Relaxed surfaces of SnCl4 (P21/c)

Miller indices refer to the conventional cell with roughly a = 10.0 Å, b = 6.8 Å, c = 10.1 Å, beta = 103.0°. A slab's termination, or an adsorbate's site, needn't be the most stable one. Unless it was free, the lattice is the bulk crystal's, which may come from another functional.

A (10-2) slab (48 Cl and 12 Sn atoms), relaxed in r2SCAN+rVV10:
60
Lattice="6.5187 0 0 0 19.6329 0 0 0 27.6231" pbc="T T F"
Cl 6.036 8.122 7.093
Cl 3.743 17.938 7.093
Cl 0.615 4.525 7.65
Cl 2.644 14.342 7.65
Cl 6.021 1.023 8.212
Cl 3.757 10.839 8.212
Cl 2.736 7.389 8.874
Cl 0.523 17.205 8.874
Sn 6.025 3.137 9.115
Sn 0.566 8.09 9.135
Sn 3.753 12.953 9.115
Sn 2.694 17.907 9.135
Cl 3.857 3.855 9.356
Cl 5.921 13.671 9.356
Cl 2.749 0.39 10.037
Cl 0.511 10.206 10.037
Cl 5.986 6.669 10.575
Cl 3.792 16.485 10.575
Cl 0.573 3.146 11.148
Cl 2.687 12.962 11.148
Cl 3.833 9.461 11.808
Cl 5.945 19.277 11.808
Cl 2.709 5.94 12.33
Cl 0.55 15.756 12.33
Cl 3.764 2.406 12.923
Cl 6.014 12.222 12.923
Cl 0.567 8.763 13.553
Cl 2.693 18.58 13.553
Sn 3.788 4.533 13.8
Sn 2.731 9.481 13.823
Sn 5.991 14.349 13.8
Sn 0.528 19.297 13.823
Cl 5.952 5.251 14.07
Cl 3.826 15.067 14.07
Cl 0.505 1.791 14.7
Cl 2.755 11.608 14.7
Cl 3.81 8.074 15.293
Cl 5.969 17.89 15.293
Cl 2.686 4.553 15.815
Cl 0.574 14.369 15.815
Cl 3.832 1.052 16.475
Cl 5.946 10.868 16.475
Cl 0.533 7.345 17.048
Cl 2.726 17.161 17.048
Cl 6.008 3.807 17.586
Cl 3.77 13.624 17.586
Cl 0.598 0.342 18.267
Cl 2.662 10.159 18.267
Sn 2.765 1.06 18.508
Sn 5.953 5.923 18.488
Sn 0.494 10.877 18.508
Sn 3.825 15.74 18.488
Cl 3.783 6.625 18.749
Cl 5.995 16.441 18.749
Cl 2.762 3.174 19.411
Cl 0.498 12.991 19.411
Cl 5.904 9.489 19.973
Cl 3.875 19.305 19.973
Cl 0.483 5.892 20.53
Cl 2.776 15.708 20.53

A (11-1) slab (48 Cl and 12 Sn atoms), relaxed in r2SCAN+rVV10:
60
Lattice="12.1443 0 0 -5.9871 9.9598 0 0 0 29.4049" pbc="T T F"
Cl 1.615 9.61 7.07
Cl -1.446 7.407 7.488
Cl 7.601 3.206 8.277
Cl 1.602 3.258 8.32
Cl 10.733 1.007 8.692
Cl 4.559 1.085 8.713
Sn 6.858 1.076 8.706
Sn -2.213 6.736 9.543
Cl 7.632 6.73 9.483
Cl 1.635 6.788 9.568
Cl -1.484 4.597 9.979
Sn 2.363 4.644 9.983
Cl 4.662 4.66 9.969
Cl 1.611 0.317 10.767
Sn 11.456 0.327 10.77
Cl 7.608 0.385 10.769
Cl -1.445 8.135 11.194
Cl 4.674 8.172 11.183
Cl 1.587 3.95 12.029
Cl 7.622 3.914 12.061
Cl 4.579 1.735 12.439
Cl 10.677 1.775 12.373
Cl 1.607 7.516 13.267
Cl 7.652 7.469 13.294
Cl -1.437 5.325 13.664
Sn 6.857 5.35 13.681
Cl 4.556 5.367 13.693
Cl 1.478 1.052 14.454
Sn 3.778 1.054 14.481
Cl 7.635 1.088 14.498
Cl -1.478 8.872 14.907
Sn 2.379 8.906 14.923
Cl 4.68 8.908 14.951
Sn -0.699 4.61 15.724
Cl 1.601 4.593 15.712
Cl 7.595 4.635 15.741
Cl 4.55 2.444 16.138
Cl -1.495 2.491 16.11
Cl -4.52 8.185 17.032
Cl 1.579 8.225 16.966
Cl -1.465 6.046 17.344
Cl 4.57 6.009 17.376
Cl 1.484 1.787 18.222
Cl 7.603 1.824 18.211
Sn -5.298 9.633 18.635
Cl -1.451 9.575 18.636
Cl 4.546 9.643 18.638
Cl 1.495 5.3 19.436
Sn 3.794 5.316 19.422
Cl 7.641 5.363 19.426
Cl 4.523 3.172 19.837
Cl -1.475 3.23 19.922
Sn 8.371 3.223 19.861
Sn -0.701 8.883 20.699
Cl 1.599 8.874 20.692
Cl -4.576 8.952 20.712
Cl 4.556 6.702 21.085
Cl -1.444 6.754 21.128
Cl 7.604 2.552 21.917
Cl 4.542 0.349 22.335

A (011) slab (32 Cl and 8 Sn atoms), relaxed in r2SCAN+rVV10:
40
Lattice="9.6202 0 0 -2.0622 11.5263 0 0 0 24.7972" pbc="T T F"
Cl 3.163 2.887 7.127
Cl -0.848 11.265 7.526
Cl 5.515 9.604 7.806
Cl 3.522 6.47 8.176
Cl 0.146 4.899 8.38
Sn 2.659 1.183 8.578
Cl 7.902 1.703 8.878
Cl 4.579 0.036 9.122
Sn 1.593 6.345 9.426
Cl 0.626 8.425 9.53
Cl 6.918 6.795 9.871
Sn 5.962 8.881 9.937
Cl 5.027 3.654 10.284
Cl 1.69 2.002 10.492
Sn 6.971 2.535 10.805
Cl 7.382 10.365 10.975
Cl 4.014 8.778 11.158
Cl 2.106 5.595 11.535
Cl 8.422 4.016 11.803
Cl 6.478 0.83 12.262
Cl 1.08 10.696 12.536
Cl -0.864 7.51 12.994
Cl 5.452 5.931 13.262
Cl 3.544 2.748 13.639
Cl 0.176 1.162 13.822
Sn 0.587 8.991 13.992
Cl 5.868 9.525 14.306
Cl 2.531 7.873 14.513
Sn 1.596 2.645 14.86
Cl 0.64 4.731 14.927
Cl 6.932 3.101 15.268
Sn 5.965 5.181 15.371
Cl 2.979 11.491 15.676
Cl -0.344 9.823 15.919
Sn 4.899 10.344 16.219
Cl 7.412 6.628 16.418
Cl 4.036 5.056 16.621
Cl 2.043 1.922 16.991
Cl 8.406 0.261 17.271
Cl 4.395 8.64 17.67

A (23-2) slab (96 Cl and 24 Sn atoms), relaxed in r2SCAN+rVV10:
120
Lattice="12.1443 0 0 -5.8169 26.0826 0 0 0 27.4899" pbc="T T F"
Cl 4.531 2.104 7.094
Cl 7.594 4.35 7.094
Cl -1.272 21.635 7.086
Cl 1.783 23.874 7.142
Cl 1.463 1.039 8.923
Cl 10.728 5.366 8.936
Sn 3.763 1.038 8.975
Cl 7.626 1.052 9.009
Cl 4.559 5.446 8.989
Sn 6.86 5.43 8.98
Cl 7.61 7.599 8.986
Cl 1.595 7.663 9.023
Cl -1.454 11.933 9.019
Cl 1.587 14.239 9.005
Cl -1.367 18.412 8.953
Cl 1.767 20.5 8.972
Sn -0.529 20.552 8.971
Cl -1.337 24.932 8.972
Sn 2.53 24.949 9.026
Cl 4.829 24.935 9.01
Sn -0.692 4.308 10.849
Cl 1.609 4.297 10.84
Cl 7.628 10.854 10.835
Cl -1.333 21.658 10.817
Cl 4.541 2.086 10.863
Cl 10.653 2.155 10.864
Cl 7.607 4.339 10.863
Cl -1.481 8.677 10.906
Sn 2.357 8.716 10.914
Cl 4.656 8.734 10.902
Sn -2.216 10.859 10.898
Cl 1.629 10.901 10.909
Cl 4.743 15.173 10.874
Cl -1.437 15.26 10.945
Sn 0.863 15.259 10.928
Cl 4.777 21.637 10.904
Cl 1.744 23.896 10.91
Cl 1.649 17.415 11.009
Cl 7.739 17.451 10.983
Cl -4.337 23.887 10.965
Cl 4.57 5.403 12.738
Cl 10.683 5.438 12.693
Cl 1.486 1.08 12.818
Cl 7.597 1.087 12.811
Cl 1.58 7.651 12.794
Cl -1.452 11.906 12.793
Cl 4.668 11.956 12.782
Cl 1.613 14.117 12.781
Sn 5.463 14.11 12.785
Cl 7.764 14.098 12.788
Sn 3.961 20.639 12.805
Cl 1.66 20.655 12.768
Sn -5.116 25.004 12.812
Cl -1.265 24.964 12.774
Cl 4.728 25.01 12.809
Cl 7.629 7.593 12.855
Sn -3.621 18.487 12.875
Cl -1.321 18.479 12.883
Cl 4.678 18.453 12.878
Cl -4.352 20.67 12.892
Cl 4.522 2.149 14.598
Cl 1.491 4.34 14.607
Sn 3.791 4.332 14.615
Cl 7.637 4.366 14.612
Cl 4.685 15.226 14.635
Sn 8.353 2.18 14.684
Cl 10.654 2.164 14.722
Cl -1.443 8.702 14.709
Cl 4.551 8.721 14.701
Sn 6.851 8.709 14.705
Cl 1.622 10.913 14.697
Cl 7.647 10.863 14.708
Cl -1.41 15.168 14.696
Cl -1.316 21.74 14.672
Cl 4.717 21.732 14.679
Cl -4.382 23.938 14.716
Sn -0.531 23.897 14.678
Cl 1.77 23.892 14.681
Cl 1.632 17.381 14.796
Cl 7.745 17.416 14.751
Cl 4.576 5.368 16.507
Cl 10.665 5.404 16.481
Cl 1.607 7.559 16.545
Cl -1.31 25.015 16.524
Cl 7.538 1.182 16.586
Sn -0.693 7.561 16.562
Cl 7.571 7.646 16.616
Cl -1.459 11.918 16.581
Sn 2.387 11.961 16.592
Sn -2.186 14.103 16.576
Cl 1.651 14.142 16.584
Cl 7.658 14.085 16.588
Sn 0.862 18.511 16.641
Cl 4.708 18.48 16.627
Cl -4.371 20.733 16.626
Cl 1.661 20.664 16.626
Cl 4.754 25.005 16.58
Cl 1.504 1.161 16.672
Cl 4.686 11.965 16.655
Cl -1.439 18.522 16.65
Sn 0.7 2.267 18.519
Cl 10.547 2.319 18.518
Cl 1.537 4.407 18.536
Cl -1.417 8.58 18.485
Cl 1.624 10.886 18.471
Cl -1.425 15.156 18.467
Cl 4.704 15.22 18.504
Sn 5.455 17.389 18.51
Cl 7.755 17.374 18.501
Sn -3.593 21.781 18.515
Cl 4.689 21.767 18.481
Cl -4.31 23.97 18.518
Cl 1.669 23.966 18.479
Sn 3.968 23.953 18.464
Cl 1.586 17.453 18.554
Cl -1.293 21.78 18.567
Cl 4.714 25.028 20.348
Cl 1.442 1.184 20.403
Cl 4.72 18.47 20.396
Cl -4.361 20.715 20.396

A (100) slab (32 Cl and 8 Sn atoms), relaxed in r2SCAN+rVV10:
40
Lattice="6.5187 0 0 0 9.727 0 0 0 31.88" pbc="T T F"
Cl 0.56 2.169 7.089
Cl 2.699 7.033 7.089
Cl 3.846 3.597 8.266
Cl 5.932 8.46 8.266
Sn 6.003 3.106 8.888
Sn 3.776 7.969 8.888
Cl 2.703 0.2 9.437
Cl 0.556 5.064 9.437
Cl 6.026 1.667 10.68
Cl 3.752 6.53 10.68
Cl 2.762 3.194 11.778
Cl 0.498 8.058 11.778
Cl 5.955 4.666 12.997
Cl 3.823 9.53 12.997
Sn 2.733 1.743 13.563
Sn 0.526 6.607 13.563
Cl 0.569 1.281 14.176
Cl 2.69 6.144 14.176
Cl 3.82 2.735 15.334
Cl 5.958 7.599 15.334
Cl 0.561 4.168 16.546
Cl 2.698 9.031 16.546
Cl 5.95 0.759 17.704
Cl 3.829 5.623 17.704
Sn 3.786 0.296 18.317
Sn 5.992 5.16 18.317
Cl 2.696 2.237 18.883
Cl 0.563 7.1 18.883
Cl 6.021 3.709 20.102
Cl 3.757 8.572 20.102
Cl 0.493 0.373 21.2
Cl 2.766 5.237 21.2
Cl 3.815 1.839 22.443
Cl 5.963 6.703 22.443
Sn 2.743 3.797 22.992
Sn 0.516 8.661 22.992
Cl 0.586 3.306 23.614
Cl 2.673 8.17 23.614
Cl 3.82 4.734 24.791
Cl 5.959 9.597 24.791

A (110) slab (32 Cl and 8 Sn atoms), relaxed in r2SCAN+rVV10:
40
Lattice="9.727 0 0 2.0396 11.4404 0 0 0 25.2309" pbc="T T F"
Cl 2.761 1.079 7.081
Cl 7.111 5.957 7.769
Cl 3.752 7.565 7.912
Cl 11.558 10.702 8.403
Cl 6.139 0.886 8.723
Sn 1.76 0.291 8.991
Sn 5.168 6.102 8.982
Cl 4.148 4.04 9.063
Cl 10.513 5.652 9.397
Cl 8.595 8.845 9.797
Cl 5.225 10.274 10.053
Cl 1.266 2.067 10.365
Cl 7.594 3.689 10.737
Sn 6.604 1.614 10.849
Sn 10.033 7.377 10.83
Cl 5.608 6.814 11.121
Cl 2.237 8.469 11.424
Cl 8.048 0.157 11.891
Cl 4.661 1.778 12.062
Cl 2.737 4.891 12.502
Cl 9.03 6.549 12.729
Cl 7.106 9.662 13.169
Cl 3.719 11.284 13.34
Cl 9.529 2.971 13.807
Cl 6.158 4.626 14.11
Sn 1.734 4.063 14.4
Sn 5.162 9.827 14.382
Cl 4.172 7.752 14.494
Cl 10.5 9.374 14.866
Cl 6.542 1.167 15.178
Cl 3.172 2.596 15.434
Cl 1.253 5.788 15.834
Sn 6.598 5.338 16.249
Cl 7.618 7.4 16.168
Sn 10.006 11.149 16.239
Cl 5.627 10.554 16.508
Cl 0.209 0.739 16.828
Cl 8.014 3.875 17.319
Cl 4.656 5.483 17.462
Cl 9.006 10.361 18.15

A (111) slab (48 Cl and 12 Sn atoms), relaxed in r2SCAN+rVV10:
60
Lattice="11.6207 0 0 1.9495 11.5459 0 0 0 29.0315" pbc="T T F"
Cl 1.769 9.975 7.131
Cl 0.706 1.873 8.522
Cl 5.124 10.515 8.524
Cl 9.926 4.722 8.575
Cl 3.523 4.265 9.221
Sn 12.549 9.36 9.177
Cl 5.959 1.312 9.323
Cl 10.331 9.948 9.287
Cl 12.708 7.076 9.378
Sn 10.959 3.133 9.872
Sn 6.287 11.516 10.235
Cl 6.905 4.641 10.738
Cl 9.342 1.767 10.769
Cl 4.521 7.531 10.756
Sn 4.694 5.249 10.939
Cl 2.095 10.393 10.868
Cl 2.908 1.204 11.542
Cl 12.173 4.136 11.548
Cl 7.271 9.874 11.514
Cl 9.675 7.022 11.585
Cl 6.308 1.68 13.033
Cl 3.898 4.541 12.974
Cl 1.407 7.395 13.037
Cl 10.67 10.353 13.015
Sn 8.868 6.321 13.617
Cl 11.494 1.151 13.712
Cl 9.055 4.039 13.794
Cl 6.652 6.915 13.801
Cl 4.234 9.766 13.794
Sn 7.306 0.056 14.325
Sn 2.607 8.427 14.707
Cl 3.262 1.568 15.231
Cl 0.858 4.444 15.237
Cl 7.629 10.263 15.238
Cl 10.041 7.332 15.32
Sn 1.045 2.161 15.415
Cl 8.507 1.088 15.994
Cl 3.606 6.803 15.999
Cl 12.814 9.675 16.017
Cl 6.015 3.942 16.058
Cl 11.859 1.461 17.447
Cl 9.362 4.347 17.484
Cl 7.005 7.279 17.49
Cl 4.592 10.155 17.517
Sn 5.22 3.234 18.093
Cl 9.769 9.636 18.163
Cl 5.392 0.952 18.276
Cl 3.008 3.842 18.293
Cl 12.192 6.716 18.263
Sn 5.576 8.513 18.797
Sn 10.576 5.35 19.159
Cl 8.826 1.407 19.653
Cl 3.954 7.171 19.709
Cl 13.153 10.081 19.745
Cl 6.39 4.218 19.81
Sn 10.935 10.669 19.855
Cl 11.608 3.761 20.456
Cl 9.208 6.61 20.509
Cl 6.739 9.514 20.507
Cl 10.094 10.054 21.9

A (10-1) slab (32 Cl and 8 Sn atoms), relaxed in r2SCAN+rVV10:
40
Lattice="6.5187 0 0 0 12.1443 0 0 0 31.1812" pbc="T T F"
Cl 5.957 7.536 7.093
Sn 0.518 8.351 8.947
Cl 0.426 10.648 8.886
Cl 0.635 4.493 8.983
Cl 2.708 7.664 8.952
Cl 6.021 1.475 10.834
Cl 3.865 4.54 10.789
Sn 6.029 3.774 10.859
Cl 5.988 7.622 10.861
Cl 3.771 10.714 10.865
Cl 0.566 4.563 12.738
Cl 2.714 7.599 12.733
Cl 2.743 1.614 12.771
Cl 0.545 10.685 12.796
Sn 2.706 11.458 12.757
Cl 3.763 4.564 14.646
Sn 3.787 6.865 14.633
Cl 5.953 7.629 14.614
Cl 3.809 10.698 14.63
Cl 5.943 1.582 14.695
Sn 0.528 2.371 16.548
Cl 0.504 4.671 16.535
Cl 2.684 7.654 16.486
Cl 2.693 1.607 16.567
Cl 0.549 10.682 16.551
Cl 5.973 1.637 18.448
Cl 3.825 4.672 18.443
Cl 6.002 7.622 18.411
Sn 5.965 9.922 18.424
Cl 3.804 10.696 18.386
Cl 2.729 1.614 20.32
Sn 2.77 5.462 20.322
Cl 2.761 7.761 20.347
Cl 0.511 10.666 20.316
Cl 0.606 4.696 20.392
Sn 3.777 0.885 22.235
Cl 5.968 1.572 22.23
Cl 3.895 4.743 22.198
Cl 3.685 10.733 22.295
Cl 2.698 1.7 24.088

A (010) slab (32 Cl and 8 Sn atoms), relaxed in r2SCAN+rVV10:
40
Lattice="9.6202 0 0 -2.0622 9.5059 0 0 0 29.4387" pbc="T T F"
Cl 0.959 8.932 7.098
Cl 5.049 1.819 9.209
Cl 5.866 8.924 9.177
Cl -0.844 6.508 9.272
Sn 0.563 8.326 9.276
Cl 8.441 2.976 10.243
Sn 6.986 1.195 10.287
Cl 2.524 7.701 10.307
Cl 1.676 0.57 10.419
Cl 5.445 5.362 10.405
Cl 6.49 0.616 12.453
Cl 3.563 2.941 12.537
Cl 0.668 5.319 12.506
Sn 5.95 5.95 12.565
Cl 7.385 7.748 12.571
Cl 0.177 1.759 13.594
Sn 1.623 3.549 13.616
Cl 6.922 4.178 13.655
Cl 4.017 6.552 13.661
Cl 1.087 8.886 13.658
Cl 5.048 1.799 15.778
Cl 2.118 4.133 15.781
Cl -0.854 6.512 15.845
Sn 0.592 8.302 15.822
Cl 5.891 8.93 15.784
Cl 1.699 0.566 16.932
Sn 6.981 1.197 16.874
Cl 8.417 2.995 16.868
Cl 2.532 7.694 16.902
Cl 5.459 5.369 16.985
Cl 6.476 0.609 19.034
Cl 0.645 5.323 19.02
Cl 3.555 2.948 19.131
Sn 5.955 5.948 19.151
Cl 7.41 7.729 19.195
Cl 0.187 1.755 20.167
Sn 1.595 3.574 20.163
Cl 4.018 6.572 20.23
Cl 6.897 4.171 20.262
Cl 1.99 4.179 22.34

A (21-2) slab (64 Cl and 16 Sn atoms), relaxed in r2SCAN+rVV10:
80
Lattice="12.1443 0 0 -5.9871 15.0559 0 0 0 29.5211" pbc="T T F"
Cl 4.499 6.647 7.126
Cl -1.448 10.227 7.119
Cl 1.439 2.823 9.27
Cl 7.583 2.9 9.259
Cl 1.465 6.57 9.269
Sn 3.766 6.621 9.3
Cl 7.597 6.645 9.298
Sn -0.695 10.312 9.287
Cl 1.602 10.362 9.279
Cl -4.555 14.122 9.267
Cl -1.507 12.212 10.293
Sn 0.694 0.945 10.359
Cl 4.558 0.901 10.355
Cl 10.539 0.965 10.372
Cl 4.508 4.725 10.376
Cl -1.507 4.765 10.364
Sn 8.338 4.754 10.382
Cl -1.497 8.478 10.412
Cl 4.525 8.478 10.416
Cl 4.556 12.217 10.446
Cl 1.45 0.944 12.533
Sn 5.294 0.914 12.537
Cl 7.594 0.893 12.527
Cl 7.568 4.749 12.545
Cl 1.462 4.72 12.603
Cl 1.494 8.485 12.627
Cl 7.59 8.513 12.585
Cl 1.474 12.194 12.576
Sn 3.775 12.219 12.605
Cl -4.528 12.253 12.596
Cl 4.526 2.807 13.586
Cl -1.487 14.107 13.62
Cl 10.562 2.785 13.668
Cl -1.599 6.625 13.683
Sn 0.702 6.602 13.676
Cl 4.544 6.579 13.665
Cl 4.516 10.338 13.705
Sn -3.787 10.37 13.695
Cl -1.486 10.393 13.722
Cl 4.538 14.082 13.71
Cl 1.471 2.83 15.816
Cl 7.473 2.775 15.799
Sn 9.774 2.798 15.826
Cl 7.586 6.543 15.838
Sn 5.285 6.567 15.845
Cl -4.538 14.143 15.812
Cl 1.443 6.589 15.856
Cl 1.461 10.361 15.935
Cl 7.569 10.383 15.853
Cl 1.487 14.117 15.901
Sn 2.212 0.949 16.916
Cl 10.515 0.916 16.925
Cl 4.513 0.974 16.945
Cl -1.603 4.656 16.936
Cl 4.494 4.684 16.894
Cl 4.525 8.448 16.919
Cl -1.581 8.419 16.976
Cl 4.537 12.225 16.988
Cl -1.607 12.275 16.994
Sn 0.693 12.254 16.984
Cl 1.431 0.952 19.075
Cl 1.462 4.691 19.105
Cl 7.484 4.69 19.109
Sn -2.351 8.415 19.139
Cl 1.479 8.443 19.145
Cl -4.552 12.203 19.149
Cl 7.494 0.957 19.228
Cl 7.494 8.404 19.157
Sn 5.293 12.224 19.162
Cl 1.429 12.267 19.166
Cl 4.385 2.807 20.242
Sn 6.682 2.856 20.234
Cl -1.61 6.523 20.223
Sn 2.221 6.548 20.221
Cl 4.522 6.598 20.252
Cl -1.596 10.269 20.263
Cl 4.548 10.345 20.251
Cl 4.555 14.102 20.254
Cl 7.435 2.942 22.402
Cl 1.488 6.521 22.395

A (20-1) slab (48 Cl and 12 Sn atoms), relaxed in r2SCAN+rVV10:
60
Lattice="6.5187 0 0 0 19.7901 0 0 0 29.847" pbc="T T F"
Cl 3.816 10.112 7.099
Cl 2.796 13.663 7.558
Cl 0.669 3.802 7.728
Sn 2.731 11.568 8.502
Cl 0.545 10.924 8.778
Cl 3.911 4.547 9.363
Cl 5.967 14.521 9.385
Sn 6.06 3.822 9.728
Cl 0.488 18.052 9.915
Cl 2.691 8.086 10.004
Cl 3.788 11.656 10.545
Cl 6.028 1.693 10.591
Sn 0.539 15.94 10.82
Cl 2.713 15.263 11.112
Cl 0.582 5.287 11.159
Cl 5.945 8.817 11.704
Cl 3.785 18.821 11.729
Sn 3.782 8.121 12.031
Cl 2.753 2.57 12.323
Cl 0.56 12.376 12.295
Cl 3.762 6.004 12.93
Cl 5.984 15.977 12.857
Sn 2.714 0.44 13.191
Cl 2.694 9.564 13.45
Cl 0.551 19.531 13.514
Cl 3.829 13.109 14.003
Cl 5.953 3.266 14.105
Sn 5.993 12.411 14.326
Cl 0.501 6.829 14.63
Cl 2.709 16.667 14.63
Cl 3.81 0.452 15.217
Cl 6.018 10.29 15.217
Sn 0.526 4.708 15.521
Cl 0.566 13.853 15.742
Cl 2.689 4.01 15.844
Cl 5.967 17.377 16.333
Cl 3.825 7.555 16.397
Sn 3.805 16.679 16.656
Cl 2.757 11.115 16.917
Cl 0.534 1.142 16.99
Cl 3.766 14.548 17.524
Cl 5.959 4.743 17.552
Sn 2.737 8.997 17.816
Cl 0.574 8.301 18.143
Cl 2.734 18.088 18.118
Cl 3.806 1.855 18.735
Cl 5.936 11.832 18.688
Sn 5.98 1.178 19.027
Cl 2.731 5.462 19.302
Cl 0.491 15.426 19.256
Cl 3.828 9.033 19.843
Cl 6.031 18.857 19.932
Sn 0.458 13.297 20.119
Cl 0.552 2.597 20.462
Cl 2.608 12.571 20.484
Cl 5.974 6.194 21.069
Sn 3.788 5.55 21.345
Cl 5.85 13.317 22.119
Cl 3.723 3.456 22.289
Cl 2.702 7.007 22.748

A (001) slab (32 Cl and 8 Sn atoms), relaxed in r2SCAN+rVV10:
40
Lattice="6.5187 0 0 0 9.6202 0 0 0 34.542" pbc="T T F"
Cl 0.483 2.201 7.134
Cl 5.944 5.589 8.274
Sn 0.507 3.658 8.909
Cl 2.685 4.142 9.452
Cl 0.603 8.948 9.525
Cl 5.932 2.707 10.689
Cl 3.839 7.552 10.701
Sn 6.01 8.003 11.299
Cl 2.756 1.214 11.892
Cl 0.547 6.048 11.906
Cl 3.81 4.596 13.079
Cl 6.034 9.43 13.104
Sn 2.732 2.654 13.685
Cl 0.566 3.143 14.27
Cl 2.697 7.939 14.314
Cl 3.834 1.692 15.456
Cl 5.954 6.478 15.512
Sn 3.789 6.977 16.091
Cl 0.504 0.177 16.652
Cl 2.702 5.037 16.69
Cl 5.962 3.552 17.852
Cl 3.763 8.412 17.89
Sn 0.529 1.612 18.451
Cl 2.695 2.111 19.03
Cl 0.575 6.897 19.086
Cl 5.956 0.65 20.228
Cl 3.826 5.446 20.272
Sn 5.991 5.936 20.857
Cl 2.775 8.78 21.438
Cl 0.551 3.993 21.463
Cl 3.806 2.541 22.636
Cl 6.016 7.375 22.65
Sn 2.75 0.586 23.243
Cl 0.58 1.037 23.841
Cl 2.672 5.882 23.853
Cl 3.862 9.261 25.017
Cl 5.944 4.447 25.09
Sn 3.767 4.931 25.633
Cl 2.685 3 26.268
Cl 3.742 6.388 27.408

A (102) slab (48 Cl and 12 Sn atoms), relaxed in r2SCAN+rVV10:
60
Lattice="6.5187 0 0 0 23.3272 0 0 0 26.6173" pbc="T T F"
Cl 0.492 5.178 7.14
Cl 2.768 16.842 7.14
Cl 0.616 1.579 8.149
Cl 2.643 13.242 8.149
Cl 5.91 11.506 8.638
Cl 3.868 23.17 8.638
Cl 2.705 9.634 9.102
Cl 0.554 21.298 9.102
Sn 0.508 5.776 9.356
Sn 3.747 11.66 9.397
Sn 2.751 17.439 9.356
Sn 6.031 23.323 9.397
Cl 5.949 7.801 9.552
Cl 3.83 19.465 9.552
Cl 2.685 5.984 10.056
Cl 0.574 17.648 10.056
Cl 5.923 4.185 10.59
Cl 3.855 15.848 10.59
Cl 2.756 2.332 11.09
Cl 0.503 13.996 11.09
Cl 6.041 0.559 11.627
Cl 3.737 12.223 11.627
Cl 0.552 10.363 12.075
Cl 2.707 22.027 12.075
Cl 3.815 8.536 12.572
Cl 5.963 20.2 12.572
Cl 0.548 6.741 13.051
Cl 2.712 18.405 13.051
Sn 2.721 2.907 13.316
Sn 5.981 8.757 13.301
Sn 0.538 14.57 13.316
Sn 3.797 20.42 13.301
Cl 3.807 4.923 13.566
Cl 5.971 16.586 13.566
Cl 0.555 3.128 14.045
Cl 2.704 14.791 14.045
Cl 3.812 1.3 14.542
Cl 5.967 12.964 14.542
Cl 2.781 11.104 14.991
Cl 0.478 22.768 14.991
Cl 6.016 9.331 15.527
Cl 3.763 20.995 15.527
Cl 2.663 7.479 16.027
Cl 0.596 19.143 16.027
Cl 5.944 5.679 16.562
Cl 3.834 17.343 16.562
Cl 2.689 3.863 17.065
Cl 0.57 15.526 17.065
Sn 0.488 0.004 17.221
Sn 2.771 11.668 17.221
Sn 3.767 5.888 17.261
Sn 6.011 17.552 17.261
Cl 5.964 2.029 17.515
Cl 3.814 13.693 17.515
Cl 2.651 0.157 17.98
Cl 0.608 11.821 17.98
Cl 3.876 10.085 18.469
Cl 5.903 21.749 18.469
Cl 3.751 6.486 19.478
Cl 6.027 18.149 19.478

A (101) slab (32 Cl and 8 Sn atoms), relaxed in r2SCAN+rVV10:
40
Lattice="6.5187 0 0 0 15.0612 0 0 0 26.5181" pbc="T T F"
Cl 2.729 2.929 7.142
Cl 2.753 10.383 7.119
Cl 5.922 4.873 7.204
Cl 2.645 6.658 7.171
Sn 3.756 4.81 7.966
Sn 2.743 10.394 9.415
Cl 3.823 12.301 10.121
Cl 3.85 0.978 10.213
Cl 0.56 2.857 10.216
Cl 0.505 6.636 10.21
Cl 3.847 8.543 10.207
Cl 0.568 10.422 10.154
Cl 0.569 14.189 10.189
Cl 3.737 4.78 10.266
Sn 6.007 0.983 11.004
Sn 0.532 6.611 12.508
Cl 2.767 2.836 13.215
Cl 2.704 10.371 13.242
Cl 5.953 12.23 13.238
Cl 2.698 14.12 13.248
Cl 6.027 0.963 13.304
Cl 5.957 4.741 13.27
Cl 2.694 6.63 13.281
Cl 5.963 8.489 13.276
Sn 3.792 12.25 14.01
Sn 2.748 2.816 15.514
Cl 3.819 0.943 16.302
Cl 0.59 2.821 16.305
Cl 3.828 4.672 16.329
Cl 0.588 10.318 16.311
Cl 3.764 12.225 16.308
Cl 0.477 14.081 16.252
Cl 0.564 6.559 16.397
Cl 3.828 8.438 16.364
Sn 6.002 8.467 17.103
Sn 0.497 14.051 18.552
Cl 5.904 12.203 19.347
Cl 2.663 13.988 19.315
Cl 5.989 0.871 19.376
Cl 6.013 8.478 19.399
